Relaxed structures: P4/mmm MnAl(001) on P63/mmc GaSe(0001)

5 cells of MnAl(001) on 3 of GaSe(0001), with [110] along [11-20]; the film is strained by −1.0% and −4.8% in the plane and +3.2% along its normal. The learned potential PET-MAD placed the film on the substrate, for up to three pairs of terminations. DFT then relaxed up to 6 Å on each side of the interface, with the rest of the substrate held and the rest of the film rigid, and the same atoms of each slab alone.

The interface (20 Al, 18 Ga, 20 Mn and 18 Se atoms), relaxed in r2SCAN+rVV10:
76
Lattice="3.7575 0 0 -1.8787 9.7623 0 0 0 50.4" pbc="T T F"
Se -0.001 2.173 7.116
Se 1.878 5.427 7.116
Se -0.001 8.681 7.116
Ga 1.877 1.087 8.279
Ga -0.002 4.341 8.279
Ga 1.877 7.596 8.279
Ga 1.88 1.085 10.72
Ga 0.001 4.339 10.72
Ga 1.88 7.593 10.72
Se 0 2.169 11.881
Se 1.879 5.423 11.881
Se 0 8.678 11.881
Se 1.879 1.085 15.141
Se 0 4.339 15.141
Se 1.879 7.593 15.141
Ga 0 2.169 16.3
Ga 1.879 5.423 16.3
Ga 0 8.678 16.3
Ga 0 2.169 18.733
Ga 1.879 5.423 18.733
Ga 0 8.678 18.733
Se 1.879 1.085 19.893
Se 0 4.339 19.893
Se 1.879 7.593 19.893
Se 0 2.169 23.152
Se 1.879 5.423 23.152
Se 0 8.678 23.152
Ga -0.039 4.35 24.255
Ga 1.894 1.103 24.374
Ga 1.893 7.578 24.369
Ga 2.147 2.278 26.567
Ga 1.476 6.456 26.616
Ga 0.391 4.097 26.666
Se 0.885 7.86 28.62
Se -0.891 5.013 28.653
Se 2.708 1.552 28.894
Mn -0.987 7.42 30.313
Mn 0.881 5.475 30.363
Mn 2.743 3.482 30.526
Mn 0.867 9.411 30.521
Mn 0.857 1.578 30.552
Al 0.87 3.549 32.293
Al -1.005 5.492 32.258
Al 0.878 7.411 32.256
Al -1.007 9.354 32.289
Al 2.745 1.571 32.352
Mn 0.872 1.568 34.143
Mn 2.751 3.54 34.126
Mn 0.874 5.486 34.137
Mn -1.004 7.418 34.137
Mn 0.873 9.363 34.128
Al 2.753 1.571 35.97
Al 0.875 3.524 35.97
Al -1.004 5.476 35.97
Al 0.875 7.429 35.97
Al -1.004 9.381 35.97
Mn 0.875 1.571 37.787
Mn 2.753 3.524 37.787
Mn 0.875 5.476 37.787
Mn -1.004 7.429 37.787
Mn 0.875 9.381 37.787
Al 2.753 1.571 39.603
Al 0.875 3.524 39.603
Al -1.004 5.476 39.603
Al 0.875 7.429 39.603
Al -1.004 9.381 39.603
Mn 0.875 1.571 41.42
Mn 2.753 3.524 41.42
Mn 0.875 5.476 41.42
Mn -1.004 7.429 41.42
Mn 0.875 9.381 41.42
Al 2.753 1.571 43.236
Al 0.875 3.524 43.236
Al -1.004 5.476 43.236
Al 0.875 7.429 43.236
Al -1.004 9.381 43.236

The strained slab of P4/mmm MnAl(001) alone (20 Al and 20 Mn atoms), relaxed in r2SCAN+rVV10:
40
Lattice="3.7575 0 0 -1.8787 9.7623 0 0 0 25.92" pbc="T T F"
Mn 1.07 1.155 6.589
Mn 2.949 3.107 6.589
Mn 1.07 5.06 6.589
Mn -0.809 7.012 6.589
Mn 1.07 8.965 6.589
Al 2.949 1.155 8.423
Al 1.07 3.107 8.423
Al -0.809 5.06 8.423
Al 1.07 7.012 8.423
Al -0.809 8.965 8.423
Mn 1.07 1.155 10.235
Mn 2.949 3.107 10.235
Mn 1.07 5.06 10.235
Mn -0.809 7.012 10.235
Mn 1.07 8.965 10.235
Al 2.949 1.155 12.052
Al 1.07 3.107 12.052
Al -0.809 5.06 12.052
Al 1.07 7.012 12.052
Al -0.809 8.965 12.052
Mn 1.07 1.155 13.868
Mn 2.949 3.107 13.868
Mn 1.07 5.06 13.868
Mn -0.809 7.012 13.868
Mn 1.07 8.965 13.868
Al 2.949 1.155 15.685
Al 1.07 3.107 15.685
Al -0.809 5.06 15.685
Al 1.07 7.012 15.685
Al -0.809 8.965 15.685
Mn 1.07 1.155 17.501
Mn 2.949 3.107 17.501
Mn 1.07 5.06 17.501
Mn -0.809 7.012 17.501
Mn 1.07 8.965 17.501
Al 2.949 1.155 19.318
Al 1.07 3.107 19.318
Al -0.809 5.06 19.318
Al 1.07 7.012 19.318
Al -0.809 8.965 19.318

The interface (20 Al, 18 Ga, 20 Mn and 18 Se atoms), relaxed in r2SCAN+rVV10:
76
Lattice="3.7575 0 0 -1.8787 9.7623 0 0 0 50.4" pbc="T T F"
Se -0.001 2.173 7.129
Se 1.878 5.427 7.129
Se -0.001 8.681 7.129
Ga 1.877 1.087 8.292
Ga -0.002 4.341 8.292
Ga 1.877 7.596 8.292
Ga 1.88 1.085 10.733
Ga 0.001 4.339 10.733
Ga 1.88 7.593 10.733
Se 0 2.169 11.894
Se 1.879 5.423 11.894
Se 0 8.678 11.894
Se 1.879 1.085 15.154
Se 0 4.339 15.154
Se 1.879 7.593 15.154
Ga 0 2.169 16.313
Ga 1.879 5.423 16.313
Ga 0 8.678 16.313
Ga 0 2.169 18.747
Ga 1.879 5.423 18.747
Ga 0 8.678 18.747
Se 1.879 1.085 19.906
Se 0 4.339 19.906
Se 1.879 7.593 19.906
Se 0 2.169 23.166
Se 1.879 5.423 23.166
Se 0 8.678 23.166
Ga 1.881 1.086 24.318
Ga -0.007 4.339 24.322
Ga 1.884 7.593 24.319
Ga 1.867 1.049 26.759
Ga 0.011 4.321 26.765
Ga 1.953 7.55 26.762
Se -0.052 2.152 27.993
Se 1.911 5.399 28.033
Se 0.093 8.647 27.999
Al 0.961 0.491 30.694
Al 2.825 2.446 30.652
Al 0.965 4.387 30.675
Al -0.898 6.356 30.659
Al 0.981 8.302 30.654
Mn 2.842 4.409 32.346
Mn 0.98 6.344 32.346
Mn 2.842 0.489 32.35
Mn 0.944 2.443 32.359
Mn -0.894 8.299 32.358
Al 0.966 0.491 34.159
Al 2.837 2.446 34.157
Al 0.964 4.394 34.157
Al -0.907 6.352 34.158
Al 0.974 8.299 34.159
Mn 2.846 0.492 35.975
Mn 0.967 2.444 35.975
Mn 2.846 4.397 35.975
Mn 0.967 6.349 35.975
Mn -0.912 8.302 35.975
Al 0.967 0.492 37.792
Al 2.846 2.444 37.792
Al 0.967 4.397 37.792
Al -0.912 6.349 37.792
Al 0.967 8.302 37.792
Mn 2.846 0.492 39.608
Mn 0.967 2.444 39.608
Mn 2.846 4.397 39.608
Mn 0.967 6.349 39.608
Mn -0.912 8.302 39.608
Al 0.967 0.492 41.425
Al 2.846 2.444 41.425
Al 0.967 4.397 41.425
Al -0.912 6.349 41.425
Al 0.967 8.302 41.425
Mn 2.846 0.492 43.242
Mn 0.967 2.444 43.242
Mn 2.846 4.397 43.242
Mn 0.967 6.349 43.242
Mn -0.912 8.302 43.242

The strained slab of P4/mmm MnAl(001) alone (20 Al and 20 Mn atoms), relaxed in r2SCAN+rVV10:
40
Lattice="3.7575 0 0 -1.8787 9.7623 0 0 0 25.92" pbc="T T F"
Al 0.965 0.491 6.638
Al 2.844 2.443 6.638
Al 0.965 4.396 6.638
Al -0.914 6.348 6.638
Al 0.965 8.301 6.638
Mn 2.844 0.491 8.409
Mn 0.965 2.443 8.409
Mn 2.844 4.396 8.409
Mn 0.965 6.348 8.409
Mn -0.914 8.301 8.409
Al 0.965 0.491 10.243
Al 2.844 2.443 10.243
Al 0.965 4.396 10.243
Al -0.914 6.348 10.243
Al 0.965 8.301 10.243
Mn 2.844 0.491 12.052
Mn 0.965 2.443 12.052
Mn 2.844 4.396 12.052
Mn 0.965 6.348 12.052
Mn -0.914 8.301 12.052
Al 0.965 0.491 13.868
Al 2.844 2.443 13.868
Al 0.965 4.396 13.868
Al -0.914 6.348 13.868
Al 0.965 8.301 13.868
Mn 2.844 0.491 15.685
Mn 0.965 2.443 15.685
Mn 2.844 4.396 15.685
Mn 0.965 6.348 15.685
Mn -0.914 8.301 15.685
Al 0.965 0.491 17.501
Al 2.844 2.443 17.501
Al 0.965 4.396 17.501
Al -0.914 6.348 17.501
Al 0.965 8.301 17.501
Mn 2.844 0.491 19.318
Mn 0.965 2.443 19.318
Mn 2.844 4.396 19.318
Mn 0.965 6.348 19.318
Mn -0.914 8.301 19.318
